Relaxed surfaces of CsSc4IrFeTe2 (P4/mmm)

Miller indices refer to the conventional cell with roughly a = 4.4 Å, c = 11.6 Å. A slab's termination, or an adsorbate's site, needn't be the most stable one. Unless it was free, the lattice is the bulk crystal's, which may come from another functional.

A (001) slab with Cs beyond the crystal's formula (2 Cs, 1 Fe, 1 Ir, 4 Sc and 2 Te atoms), relaxed in PBEsol:
10
Lattice="4.4169 0 0 0 4.4169 0 0 0 28.029" pbc="T T F"
Cs 0 0 8.5
Te 2.208 2.208 10.353
Sc 2.208 0 12.45
Sc 0 2.208 12.45
Ir 0 0 14.014
Fe 2.208 2.208 14.014
Sc 2.208 0 15.579
Sc 0 2.208 15.579
Te 2.208 2.208 17.676
Cs 0 0 19.529

A (001) slab (2 Cs, 2 Fe, 2 Ir, 8 Sc and 4 Te atoms), relaxed in PBEsol:
18
Lattice="6.2465 0 0 0 6.2465 0 0 0 28.029" pbc="T T F"
Cs 0 0 8.556
Te 3.123 0 10.428
Te 0 3.123 10.428
Sc 1.565 1.565 12.448
Sc 4.682 1.565 12.448
Sc 1.565 4.682 12.448
Sc 4.682 4.682 12.448
Ir 0 0 14.009
Fe 3.123 0 14.014
Fe 0 3.123 14.014
Ir 3.123 3.123 14.02
Sc 1.558 1.558 15.581
Sc 4.688 1.558 15.581
Sc 1.558 4.688 15.581
Sc 4.688 4.688 15.581
Te 3.123 0 17.601
Te 0 3.123 17.601
Cs 3.123 3.123 19.472
